Relaxed structures: P2/c Lu2WO6(001) on P3221 SiO2(10-10)

2 cells of Lu2WO6(001) on 3 of SiO2(10-10), with [010] along [0001]; the film is strained by +3.3% and −1.9% in the plane and −0.4% along its normal. The learned potential PET-MAD placed the film on the substrate, for up to three pairs of terminations. DFT then relaxed up to 6 Å on each side of the interface, with the rest of the substrate held and the rest of the film rigid, and the same atoms of each slab alone.

The interface (Lu32O186Si45W16), relaxed in r2SCAN+rVV10:
279
Lattice="0 5.3827 0 -14.622 0 0 0 0 56" pbc="T T F"
O -10.149 4.505 6.588
O -5.275 4.505 6.588
O -0.401 4.505 6.588
Si -9.779 3.753 7.839
Si -4.905 3.753 7.839
Si -0.031 3.753 7.839
O -10.487 2.419 8.381
O -5.613 2.419 8.381
O -0.739 2.419 8.381
O -13.547 4.196 8.935
O -8.673 4.196 8.935
O -3.799 4.196 8.935
O -12.494 1.178 9.525
O -7.62 1.178 9.525
O -2.746 1.178 9.525
Si -11.027 1.794 9.77
Si -6.153 1.794 9.77
Si -1.279 1.794 9.77
Si -13.462 5.38 10.046
Si -8.588 5.38 10.046
Si -3.714 5.38 10.046
O -10.067 0.599 10.277
O -5.193 0.599 10.277
O -0.319 0.599 10.277
O -11.06 2.972 10.873
O -6.186 2.972 10.873
O -1.312 2.972 10.873
O -12.926 4.76 11.43
O -8.052 4.76 11.43
O -3.178 4.76 11.43
Si -12.003 3.579 12.033
Si -7.129 3.579 12.033
Si -2.255 3.579 12.033
O -12.946 2.396 12.597
O -8.072 2.396 12.597
O -3.198 2.396 12.597
O -11.078 4.193 13.198
O -6.204 4.193 13.198
O -1.33 4.193 13.198
O -10.093 1.19 13.766
O -5.219 1.19 13.766
O -0.345 1.19 13.766
Si -13.49 1.794 13.992
Si -8.616 1.794 13.992
Si -3.742 1.794 13.992
Si -11.053 0 14.292
Si -6.179 0 14.292
Si -1.305 0 14.292
O -12.53 0.604 14.518
O -7.656 0.604 14.518
O -2.782 0.604 14.518
O -13.515 2.984 15.086
O -8.641 2.984 15.086
O -3.767 2.984 15.086
O -10.51 4.779 15.684
O -5.636 4.779 15.684
O -0.762 4.779 15.684
Si -14.449 3.588 16.253
Si -9.575 3.588 16.253
Si -4.701 3.588 16.253
O -10.51 2.398 16.821
O -5.636 2.398 16.821
O -0.762 2.398 16.821
O -13.515 4.193 17.419
O -8.641 4.193 17.419
O -3.767 4.193 17.419
O -12.53 1.19 17.987
O -7.656 1.19 17.987
O -2.782 1.19 17.987
Si -11.053 1.794 18.213
Si -6.179 1.794 18.213
Si -1.305 1.794 18.213
Si -13.49 0 18.513
Si -8.616 0 18.513
Si -3.742 0 18.513
O -10.093 0.604 18.739
O -5.219 0.604 18.739
O -0.345 0.604 18.739
O -11.078 2.984 19.307
O -6.204 2.984 19.307
O -1.33 2.984 19.307
O -12.947 4.779 19.905
O -8.073 4.779 19.905
O -3.199 4.779 19.905
Si -12.012 3.588 20.474
Si -7.138 3.588 20.474
Si -2.264 3.588 20.474
O -12.947 2.398 21.042
O -8.073 2.398 21.042
O -3.199 2.398 21.042
O -11.078 4.193 21.64
O -6.204 4.193 21.64
O -1.33 4.193 21.64
O -10.093 1.19 22.208
O -5.219 1.19 22.208
O -0.345 1.19 22.208
Si -13.49 1.794 22.434
Si -8.616 1.794 22.434
Si -3.742 1.794 22.434
Si -11.054 0.003 22.729
Si -1.314 0.016 22.715
Si -6.171 5.367 22.754
O -12.531 0.602 22.937
O -7.645 0.61 22.978
O -2.798 0.592 22.95
O -8.62 3.004 23.503
O -3.748 2.987 23.522
O -13.582 2.946 23.591
O -5.657 4.689 24.15
O -10.507 4.782 24.116
O -0.742 4.864 24.115
Si -4.718 3.482 24.707
Si -14.597 3.571 24.688
Si -9.607 3.554 24.652
O -1.131 2.472 25.038
O -10.558 2.333 25.09
O -5.576 2.161 25.167
O -8.681 4.111 25.857
O -3.766 4.063 25.903
O -12.611 0.911 25.957
O -13.879 4.054 26.059
Si -11.253 1.685 26.406
O -7.65 1.114 26.509
O -2.966 1.129 26.543
Si -1.554 1.932 26.49
Si -6.111 1.604 26.603
Si -13.688 0.1 26.846
Si -8.717 5.34 26.905
O -10.197 0.567 26.983
O -0.49 0.853 26.971
Si -3.751 5.195 27.062
O -5.337 0.256 27.25
O -11.65 2.801 27.454
O -1.533 3.253 27.497
O -5.772 2.753 27.62
O -8.221 4.666 28.336
O -13.288 5.35 28.4
O -3.456 4.635 28.602
Lu -12.525 3.577 29.084
Lu -5.696 4.038 29.101
O -2.955 2.026 29.169
O -9.866 2.058 29.18
W -1.764 3.333 29.37
O -0.028 2.735 29.46
W -9.061 3.53 29.718
O -10.65 4.525 29.66
O -7.304 2.813 29.761
O -1.587 4.875 30.533
O -12.371 2.285 30.831
O -4.898 2.719 30.754
Lu -10.698 0.887 30.974
Lu -3.474 1.039 30.985
O -8.592 5.079 31.005
Lu -14.326 1.241 31.077
O -5.488 5.225 31.102
O -12.839 4.914 31.222
Lu -7.157 1.323 31.261
O -1.75 2.362 31.268
O -9.174 2.497 31.456
O -14.126 2.972 32.526
O -6.776 3.105 32.51
W -12.376 3.567 32.523
W -5.027 3.659 32.459
O -10.79 4.798 32.629
O -3.461 4.849 32.574
Lu -1.466 3.905 32.796
Lu -8.776 4.011 32.926
O -11.297 2.134 33.013
O -4.014 2.167 32.958
O -0.204 0.356 33.122
O -7.395 0.359 33.207
O -12.601 4.176 34.274
O -5.29 4.176 34.274
O -8.738 2.402 34.421
O -1.427 2.402 34.421
Lu -11.305 0.59 34.551
Lu -3.994 0.59 34.551
O -9.306 5.135 34.806
O -1.995 5.135 34.806
W -7.682 0.958 34.91
W -0.371 0.958 34.91
O -13.271 1.579 34.907
O -5.96 1.579 34.907
O -10.929 2.089 36.119
O -3.618 2.089 36.119
O -14.597 4.931 36.191
O -7.286 4.931 36.191
Lu -12.997 3.277 36.388
Lu -5.686 3.277 36.388
Lu -9.339 3.573 36.379
Lu -2.028 3.573 36.379
O -11.406 4.903 36.582
O -4.095 4.903 36.582
O -7.737 2.094 36.651
O -0.426 2.094 36.651
W -10.954 0.979 37.845
W -3.643 0.979 37.845
O -12.703 1.49 37.837
O -5.392 1.49 37.837
O -9.376 5.159 37.952
O -2.065 5.159 37.952
Lu -7.352 0.585 38.218
Lu -0.041 0.585 38.218
O -9.871 2.425 38.33
O -2.56 2.425 38.33
O -13.395 4.127 38.487
O -6.084 4.127 38.487
O -11.19 0.443 39.618
O -3.879 0.443 39.618
O -7.4 2.14 39.777
O -0.088 2.14 39.777
Lu -9.92 3.983 39.893
Lu -2.609 3.983 39.893
O -7.895 4.787 40.161
O -0.584 4.787 40.161
O -11.88 3.083 40.271
O -4.569 3.083 40.271
W -13.63 3.589 40.262
W -6.319 3.589 40.262
O -9.535 2.473 41.455
O -2.224 2.473 41.455
O -13.176 5.051 41.526
O -5.865 5.051 41.526
Lu -7.93 0.996 41.728
Lu -0.619 0.996 41.728
Lu -11.583 1.289 41.719
Lu -4.272 1.289 41.719
O -9.986 5.021 41.913
O -2.675 5.021 41.913
O -13.651 2.479 41.985
O -6.34 2.479 41.985
O -11.311 2.989 43.2
O -4 2.989 43.2
W -9.59 3.61 43.197
W -2.279 3.61 43.197
O -7.964 4.814 43.299
O -0.653 4.814 43.299
Lu -13.273 3.979 43.554
Lu -5.962 3.979 43.554
O -8.533 2.166 43.679
O -1.222 2.166 43.679
O -11.972 0.387 43.836
O -4.661 0.387 43.836
O -9.817 4.192 44.933
O -2.506 4.192 44.933
Lu -8.505 0.558 45.244
Lu -1.194 0.558 45.244
O -13.314 2.437 45.189
O -6.003 2.437 45.189
O -13.792 5.163 45.538
O -6.481 5.163 45.538
W -12.217 0.991 45.589
W -4.906 0.991 45.589
O -10.458 1.521 45.611
O -3.147 1.521 45.611
O -11.782 4.894 46.825
O -4.471 4.894 46.825
O -8.183 2.047 46.935
O -0.872 2.047 46.935
Lu -10.226 3.329 47.106
Lu -2.915 3.329 47.106
Lu -13.77 3.594 47.26
Lu -6.459 3.594 47.26
O -8.484 4.859 47.259
O -1.173 4.859 47.259
O -12.199 1.97 47.363
O -4.888 1.97 47.363
W -7.949 0.976 48.506
W -0.638 0.976 48.506
Lu -11.617 0.316 48.868
Lu -4.306 0.316 48.868
O -13.808 5.218 48.878
O -6.497 5.218 48.878
O -10.868 3.848 48.988
O -3.557 3.848 48.988
O -14.37 2.391 49.133
O -7.059 2.391 49.133
O -9.507 1.014 49.354
O -2.196 1.014 49.354
